Relaxed structures from a DFT study of Ge on Si's site at the 30° Shockley partial in Si (Fd-3m)

They can include metastable forms and reference structures, such as a clean host or a free molecule. Learned potentials proposed many of the starting structures, and made any amorphous part.

The defect in the dipole's cell (GeSi575), relaxed in r2SCAN:
576
Lattice="20.5541 -18.8822 0.9265 19.5229 18.8822 -0.7957 0 0 15.3992" pbc="T T T"
Si 11.993 9.03 -0.319
Si 27.567 9.825 -0.265
Si 16.5 5.888 -0.151
Si 25.383 6.67 -0.176
Si 25.363 9.019 -0.185
Si 14.233 9.809 -0.202
Si 14.26 12.176 -0.18
Si 16.55 3.532 -0.085
Si 23.226 3.529 -0.072
Si 23.173 5.882 -0.125
Si 18.726 6.667 -0.123
Si 18.707 9.023 -0.138
Si 20.931 9.805 -0.134
Si 20.94 12.162 -0.105
Si 23.16 12.948 -0.132
Si 16.502 12.952 -0.115
Si 23.194 15.305 -0.066
Si 21.018 2.74 -0.047
Si 16.561 15.311 -0.041
Si 18.803 16.106 -0.016
Si 12.379 -0.411 0.14
Si 18.913 -0.398 0.081
Si 14.551 0.389 0.067
Si 21.118 0.386 0.061
Si 12.422 -2.779 0.266
Si 25.756 -2.747 0.253
Si 28.088 -6.659 0.403
Si 10.288 -6.035 0.435
Si 10.284 -3.727 0.436
Si 30.328 -3.444 0.446
Si 30.323 -5.836 0.504
Si 8.048 -6.726 0.555
Si 5.878 -2.773 0.671
Si 32.599 -2.717 0.828
Si 5.952 -0.392 0.849
Si 3.788 0.409 0.941
Si 39.556 -0.409 1.068
Si 37.367 0.397 1.121
Si 4.065 2.764 1.163
Si 6.333 3.53 1.243
Si 32.821 -0.375 1.28
Si 6.377 5.895 1.319
Si 33.116 3.608 1.433
Si 33.134 5.947 1.479
Si 8.626 6.649 1.518
Si 28.699 6.721 1.61
Si 28.688 9.058 1.632
Si 10.876 9.842 1.579
Si 9.186 -0.624 1.716
Si 10.95 2.694 1.68
Si 30.907 2.876 1.653
Si 13.136 5.88 1.68
Si 26.505 5.896 1.738
Si 15.358 9.029 1.737
Si 13.173 3.517 1.762
Si 26.548 3.543 1.789
Si 19.843 5.88 1.811
Si 15.367 6.668 1.758
Si 22.06 6.663 1.801
Si 22.038 9.016 1.787
Si 17.59 9.809 1.784
Si 24.254 9.798 1.75
Si 24.255 12.147 1.775
Si 17.608 12.168 1.813
Si 19.838 12.952 1.829
Si 28.829 -0.378 1.946
Si 24.474 0.39 1.942
Si 17.679 2.744 1.863
Si 24.349 2.744 1.853
Si 19.897 3.526 1.868
Si 19.889 15.31 1.901
Si 22.114 16.106 1.883
Si 15.596 -0.4 2.041
Si 22.27 -0.401 1.978
Si 11.246 0.368 2.037
Si 17.801 0.391 2.003
Si 17.966 -16.116 2.096
Si 20.191 -15.319 2.079
Si 20.177 -3.536 2.113
Si 15.725 -2.754 2.128
Si 22.394 -2.754 2.118
Si 20.24 -12.962 2.151
Si 15.823 -12.157 2.204
Si 22.47 -12.178 2.167
Si 15.822 -9.808 2.229
Si 22.487 -9.819 2.197
Si 18.038 -9.026 2.192
Si 24.719 -9.04 2.244
Si 18.015 -6.673 2.179
Si 24.708 -6.678 2.222
Si 13.57 -5.906 2.243
Si 20.232 -5.89 2.17
Si 13.527 -3.552 2.192
Si 26.901 -3.526 2.219
Si 11.388 -9.064 2.349
Si 26.94 -5.89 2.301
Si 9.17 -2.884 2.327
Si 29.126 -2.704 2.301
Si 30.89 0.615 2.262
Si 29.201 -9.851 2.402
Si 11.375 -6.727 2.371
Si 31.451 -6.658 2.463
Si 6.943 -5.956 2.5
Si 6.961 -3.618 2.546
Si 33.7 -5.904 2.661
Si 33.745 -3.54 2.736
Si 7.257 0.366 2.697
Si 36.014 -2.774 2.816
Si 2.719 -0.407 2.86
Si 0.529 0.399 2.912
Si 36.291 -0.419 3.037
Si 34.126 0.382 3.129
Si 7.478 2.707 3.151
Si 34.2 2.764 3.308
Si 32.028 6.716 3.424
Si 9.748 3.434 3.536
Si 29.792 3.718 3.544
Si 9.753 5.826 3.477
Si 29.788 6.026 3.544
Si 11.993 9.031 3.532
Si 11.988 6.65 3.578
Si 14.231 9.814 3.65
Si 27.581 9.812 3.585
Si 14.317 2.736 3.728
Si 27.654 2.769 3.715
Si 16.495 5.883 3.7
Si 23.182 5.882 3.723
Si 18.721 6.665 3.727
Si 25.393 6.674 3.672
Si 18.707 9.022 3.711
Si 25.368 9.024 3.665
Si 20.931 9.806 3.715
Si 14.253 12.183 3.674
Si 20.946 12.164 3.742
Si 16.496 12.954 3.74
Si 23.168 12.95 3.716
Si 27.696 0.402 3.842
Si 21.026 2.741 3.801
Si 16.543 3.526 3.767
Si 23.234 3.528 3.776
Si 16.549 15.314 3.817
Si 23.216 15.308 3.779
Si 18.789 16.106 3.839
Si 18.954 -0.396 3.92
Si 25.523 -0.399 3.914
Si 14.438 0.386 3.949
Si 21.158 0.388 3.9
Si 21.277 -16.115 3.996
Si 16.884 -15.315 4.044
Si 23.519 -15.321 4.021
Si 19.055 -2.75 4.027
Si 12.225 -0.429 4.047
Si 16.918 -12.958 4.111
Si 23.576 -12.962 4.095
Si 19.137 -12.172 4.085
Si 19.145 -9.815 4.114
Si 21.369 -9.033 4.118
Si 21.35 -6.677 4.103
Si 16.903 -5.892 4.105
Si 23.576 -5.898 4.132
Si 16.848 -3.539 4.052
Si 23.524 -3.541 4.066
Si 12.415 -2.775 4.123
Si 25.744 -2.746 4.106
Si 25.818 -12.187 4.161
Si 12.509 -9.834 4.244
Si 25.844 -9.819 4.183
Si 14.713 -9.029 4.164
Si 14.693 -6.68 4.156
Si 28.084 -9.039 4.299
Si 28.092 -6.659 4.252
Si 10.245 -5.915 4.293
Si 30.331 -5.84 4.349
Si 10.225 -3.554 4.3
Si 30.344 -3.451 4.288
Si 8.046 -6.725 4.407
Si 5.919 -2.792 4.513
Si 6.133 -0.43 4.636
Si 32.63 -2.734 4.658
Si 3.926 0.392 4.745
Si 30.936 0.612 4.718
Si 32.987 -0.403 5.027
Si 39.495 -0.408 4.956
Si 37.302 0.396 5.021
Si 4.084 2.756 5.002
Si 6.347 3.52 5.077
Si 6.386 5.889 5.16
Si 33.134 3.612 5.254
Si 33.14 5.95 5.324
Si 30.933 2.865 5.374
Si 8.631 6.647 5.363
Si 10.875 9.843 5.429
Si 10.922 2.681 5.545
Si 13.127 5.87 5.534
Si 28.696 6.723 5.506
Si 28.687 9.06 5.505
Si 13.158 3.502 5.616
Si 26.542 3.546 5.64
Si 26.5 5.899 5.595
Si 15.361 6.66 5.608
Si 22.062 6.663 5.647
Si 15.356 9.024 5.584
Si 22.038 9.015 5.636
Si 17.59 9.804 5.632
Si 24.253 9.796 5.6
Si 24.25 12.145 5.629
Si 28.987 -0.357 5.694
Si 17.684 2.745 5.709
Si 24.344 2.745 5.71
Si 19.9 3.527 5.715
Si 19.845 5.881 5.658
Si 17.612 12.164 5.659
Si 19.842 12.951 5.675
Si 19.896 15.309 5.743
Si 22.124 16.107 5.723
Si 15.63 -0.4 5.846
Si 17.826 0.393 5.824
Si 24.441 0.391 5.833
Si 20.183 -15.318 5.935
Si 22.245 -0.402 5.856
Si 17.955 -16.116 5.955
Si 20.236 -12.961 6.003
Si 15.827 -12.155 6.05
Si 22.466 -12.173 6.02
Si 22.487 -9.814 6.047
Si 18.039 -9.025 6.044
Si 18.013 -6.673 6.033
Si 20.23 -5.891 6.022
Si 13.533 -3.556 6.041
Si 20.174 -3.537 5.965
Si 15.73 -2.754 5.97
Si 22.39 -2.755 5.971
Si 11.089 0.349 5.987
Si 15.823 -9.806 6.08
Si 24.721 -9.033 6.095
Si 24.715 -6.67 6.071
Si 13.576 -5.909 6.085
Si 26.95 -5.878 6.147
Si 26.918 -3.51 6.065
Si 29.155 -2.69 6.136
Si 11.388 -9.068 6.174
Si 11.379 -6.731 6.172
Si 29.202 -9.852 6.251
Si 31.446 -6.656 6.317
Si 9.144 -2.874 6.306
Si 6.936 -5.959 6.354
Si 6.943 -3.622 6.425
Si 33.692 -5.898 6.519
Si 33.732 -3.53 6.602
Si 35.996 -2.766 6.676
Si 2.78 -0.405 6.656
Si 0.588 0.398 6.72
Si 7.091 0.394 6.651
Si 36.158 -0.402 6.932
Si 9.141 -0.621 6.961
Si 33.951 0.42 7.039
Si 7.448 2.725 7.021
Si 34.16 2.782 7.165
Si 9.746 5.831 7.331
Si 32.03 6.716 7.272
Si 9.732 3.443 7.393
Si 29.85 3.548 7.378
Si 29.83 5.908 7.385
Si 11.984 6.651 7.429
Si 11.993 9.031 7.381
Si 27.567 9.826 7.434
Si 16.5 5.888 7.549
Si 25.383 6.67 7.524
Si 25.363 9.019 7.515
Si 14.233 9.809 7.497
Si 14.26 12.176 7.518
Si 27.846 0.418 7.632
Si 14.331 2.737 7.574
Si 27.66 2.765 7.557
Si 16.55 3.532 7.614
Si 23.226 3.53 7.628
Si 23.173 5.882 7.574
Si 18.726 6.667 7.577
Si 18.707 9.023 7.561
Si 20.931 9.805 7.566
Si 20.94 12.162 7.595
Si 23.159 12.948 7.568
Si 16.502 12.952 7.584
Si 23.194 15.305 7.634
Si 25.634 -0.396 7.73
Si 21.018 2.74 7.653
Si 16.561 15.311 7.657
Si 18.803 16.106 7.682
Si 21.29 -16.115 7.839
Si 12.379 -0.411 7.84
Si 18.912 -0.398 7.781
Si 14.551 0.389 7.767
Si 21.116 0.386 7.76
Si 16.863 -15.318 7.899
Si 23.53 -15.323 7.862
Si 23.582 -12.964 7.939
Si 19.132 -12.174 7.937
Si 16.84 -3.537 7.904
Si 23.531 -3.535 7.913
Si 19.047 -2.751 7.879
Si 16.909 -12.96 7.963
Si 25.824 -12.193 8.005
Si 19.146 -9.816 7.964
Si 25.846 -9.823 8.03
Si 14.708 -9.033 8.015
Si 21.37 -9.032 7.969
Si 14.682 -6.683 8.008
Si 21.355 -6.675 7.953
Si 16.893 -5.891 7.957
Si 23.581 -5.893 7.98
Si 12.422 -2.779 7.965
Si 25.757 -2.746 7.952
Si 12.494 -9.819 8.094
Si 28.084 -9.04 8.148
Si 28.089 -6.658 8.102
Si 10.288 -6.035 8.135
Si 10.284 -3.727 8.136
Si 30.33 -3.443 8.144
Si 30.324 -5.834 8.203
Si 8.048 -6.726 8.255
Si 5.878 -2.773 8.371
Si 32.601 -2.717 8.528
Si 5.952 -0.392 8.549
Si 3.788 0.409 8.64
Si 39.556 -0.408 8.765
Si 37.366 0.397 8.816
Si 4.065 2.764 8.862
Si 6.333 3.531 8.943
Si 32.824 -0.376 8.975
Si 6.377 5.895 9.018
Si 33.116 3.609 9.132
Si 33.135 5.947 9.179
Si 8.626 6.649 9.217
Si 30.906 2.879 9.348
Si 28.7 6.72 9.307
Si 28.688 9.057 9.33
Si 10.876 9.842 9.278
Si 9.186 -0.624 9.416
Si 10.95 2.694 9.38
Si 13.136 5.88 9.38
Si 26.506 5.895 9.437
Si 15.357 9.03 9.436
Si 24.254 9.798 9.45
Si 13.173 3.517 9.461
Si 26.549 3.542 9.489
Si 19.843 5.88 9.51
Si 15.367 6.668 9.458
Si 22.06 6.663 9.5
Si 22.038 9.016 9.487
Si 17.59 9.809 9.483
Si 24.254 12.147 9.475
Si 17.608 12.169 9.512
Si 19.837 12.952 9.529
Si 28.828 -0.379 9.641
Si 24.474 0.39 9.636
Si 17.679 2.744 9.562
Si 24.35 2.744 9.552
Si 19.897 3.526 9.567
Si 19.888 15.31 9.6
Si 22.114 16.106 9.583
Si 15.596 -0.4 9.741
Si 22.27 -0.401 9.675
Si 11.246 0.368 9.736
Si 17.801 0.391 9.703
Si 17.965 -16.116 9.795
Si 20.19 -15.319 9.778
Si 20.24 -12.962 9.85
Si 20.177 -3.536 9.812
Si 15.725 -2.754 9.828
Si 22.394 -2.754 9.817
Si 15.823 -12.157 9.904
Si 22.47 -12.178 9.867
Si 15.822 -9.808 9.929
Si 22.487 -9.819 9.896
Si 18.038 -9.026 9.892
Si 24.719 -9.04 9.943
Si 18.015 -6.673 9.879
Si 24.709 -6.678 9.922
Si 13.57 -5.906 9.942
Si 20.232 -5.89 9.869
Si 13.527 -3.552 9.892
Si 26.902 -3.526 9.919
Si 30.889 0.616 9.929
Si 11.388 -9.065 10.048
Si 26.94 -5.889 10
Si 9.17 -2.884 10.027
Si 29.127 -2.704 10
Si 29.201 -9.85 10.102
Si 11.375 -6.727 10.07
Si 31.451 -6.657 10.163
Si 6.943 -5.957 10.199
Si 6.961 -3.618 10.246
Si 33.701 -5.907 10.36
Si 33.748 -3.543 10.435
Si 7.256 0.366 10.397
Si 36.015 -2.774 10.515
Si 2.717 -0.406 10.559
Si 0.527 0.399 10.611
Si 36.295 -0.419 10.733
Si 34.131 0.382 10.825
Si 7.477 2.707 10.851
Si 34.198 2.764 11.008
Si 32.029 6.717 11.123
Si 9.748 3.434 11.236
Si 29.79 3.72 11.241
Si 9.753 5.826 11.177
Si 29.787 6.028 11.241
Si 11.993 9.031 11.232
Si 11.988 6.65 11.277
Si 14.232 9.814 11.35
Si 27.582 9.81 11.284
Si 14.317 2.737 11.428
Si 27.653 2.767 11.416
Si 16.494 5.884 11.399
Si 23.183 5.881 11.422
Si 18.721 6.665 11.427
Si 25.394 6.673 11.371
Si 18.707 9.022 11.41
Si 25.369 9.023 11.364
Si 20.931 9.807 11.415
Si 14.253 12.183 11.375
Si 20.946 12.164 11.442
Si 16.496 12.954 11.44
Si 23.168 12.95 11.416
Si 27.689 0.398 11.538
Si 21.026 2.741 11.501
Si 16.543 3.526 11.466
Si 23.235 3.527 11.475
Si 16.549 15.314 11.517
Si 23.216 15.308 11.479
Si 18.789 16.106 11.539
Si 18.955 -0.396 11.619
Si 25.518 -0.4 11.609
Si 14.438 0.386 11.648
Si 21.16 0.388 11.598
Si 21.276 -16.116 11.696
Si 16.883 -15.315 11.744
Si 23.518 -15.321 11.721
Si 19.056 -2.75 11.727
Si 12.226 -0.429 11.746
Si 16.918 -12.958 11.81
Si 23.576 -12.962 11.795
Si 19.137 -12.172 11.784
Si 19.145 -9.815 11.813
Si 21.369 -9.034 11.818
Si 21.349 -6.677 11.803
Si 16.903 -5.892 11.805
Si 23.575 -5.899 11.831
Si 16.848 -3.539 11.752
Si 23.523 -3.542 11.765
Si 12.415 -2.775 11.822
Si 25.743 -2.747 11.805
Si 25.818 -12.187 11.86
Si 12.509 -9.834 11.944
Si 25.844 -9.819 11.882
Si 14.714 -9.028 11.864
Si 14.693 -6.679 11.855
Si 28.084 -9.039 11.999
Si 28.093 -6.659 11.952
Si 10.245 -5.915 11.992
Si 30.331 -5.838 12.049
Si 10.225 -3.554 11.999
Si 30.345 -3.448 11.989
Si 8.046 -6.726 12.107
Si 5.919 -2.792 12.213
Si 6.132 -0.43 12.336
Si 32.636 -2.742 12.359
Si 3.925 0.391 12.444
Ge 30.938 0.606 12.431
Si 33.025 -0.423 12.728
Si 39.493 -0.408 12.656
Si 37.3 0.396 12.721
Si 4.084 2.756 12.702
Si 6.346 3.52 12.776
Si 6.385 5.888 12.86
Si 33.138 3.62 12.956
Si 33.144 5.956 13.025
Si 30.934 2.898 13.079
Si 8.631 6.647 13.063
Si 10.875 9.843 13.129
Si 10.922 2.681 13.245
Si 13.127 5.87 13.233
Si 28.697 6.722 13.206
Si 28.688 9.058 13.204
Si 13.158 3.502 13.316
Si 26.541 3.546 13.339
Si 26.5 5.899 13.294
Si 15.361 6.661 13.308
Si 22.062 6.663 13.346
Si 15.356 9.024 13.284
Si 22.038 9.015 13.335
Si 17.59 9.804 13.332
Si 24.253 9.796 13.299
Si 24.25 12.145 13.329
Si 28.951 -0.375 13.401
Si 17.684 2.745 13.408
Si 24.344 2.744 13.41
Si 19.9 3.527 13.414
Si 19.845 5.881 13.357
Si 17.612 12.164 13.359
Si 19.842 12.951 13.375
Si 19.896 15.309 13.443
Si 22.124 16.107 13.423
Si 15.631 -0.4 13.546
Si 17.827 0.393 13.524
Si 24.442 0.39 13.533
Si 20.183 -15.319 13.635
Si 22.246 -0.402 13.555
Si 17.955 -16.117 13.654
Si 20.236 -12.961 13.703
Si 15.83 -12.151 13.749
Si 22.465 -12.174 13.72
Si 22.486 -9.815 13.747
Si 18.04 -9.024 13.743
Si 18.014 -6.672 13.733
Si 20.231 -5.891 13.722
Si 13.533 -3.556 13.74
Si 20.174 -3.536 13.665
Si 15.73 -2.754 13.669
Si 22.39 -2.755 13.671
Si 11.089 0.349 13.687
Si 15.825 -9.804 13.779
Si 24.72 -9.035 13.795
Si 24.713 -6.673 13.771
Si 13.576 -5.909 13.785
Si 26.946 -5.883 13.847
Si 26.913 -3.517 13.764
Si 29.148 -2.699 13.838
Si 11.388 -9.068 13.873
Si 11.379 -6.731 13.871
Si 29.202 -9.852 13.95
Si 31.446 -6.656 14.017
Si 9.143 -2.874 14.005
Si 6.936 -5.96 14.054
Si 6.943 -3.622 14.124
Si 33.693 -5.901 14.221
Si 33.734 -3.533 14.305
Si 35.996 -2.766 14.377
Si 2.779 -0.406 14.356
Si 0.586 0.398 14.421
Si 7.091 0.394 14.35
Si 36.161 -0.402 14.636
Si 9.141 -0.621 14.66
Si 33.955 0.419 14.745
Si 7.448 2.724 14.721
Si 34.16 2.782 14.865
Si 9.745 5.831 15.031
Si 32.031 6.718 14.972
Si 9.732 3.442 15.092
Si 29.848 3.552 15.085
Si 29.83 5.911 15.089
Si 11.984 6.65 15.128
Si 27.84 0.419 15.341
Si 14.331 2.737 15.274
Si 27.659 2.765 15.257
Si 25.629 -0.397 15.435
Si 21.29 -16.116 15.539
Si 16.863 -15.318 15.599
Si 23.53 -15.324 15.561
Si 23.582 -12.964 15.639
Si 19.132 -12.174 15.636
Si 16.84 -3.537 15.604
Si 23.53 -3.536 15.613
Si 19.048 -2.751 15.578
Si 16.91 -12.96 15.662
Si 25.824 -12.193 15.705
Si 19.146 -9.816 15.664
Si 25.845 -9.824 15.73
Si 14.708 -9.032 15.715
Si 21.37 -9.032 15.669
Si 14.682 -6.683 15.708
Si 21.354 -6.675 15.652
Si 16.893 -5.891 15.657
Si 23.58 -5.894 15.68
Si 12.494 -9.818 15.794
Si 28.084 -9.04 15.848
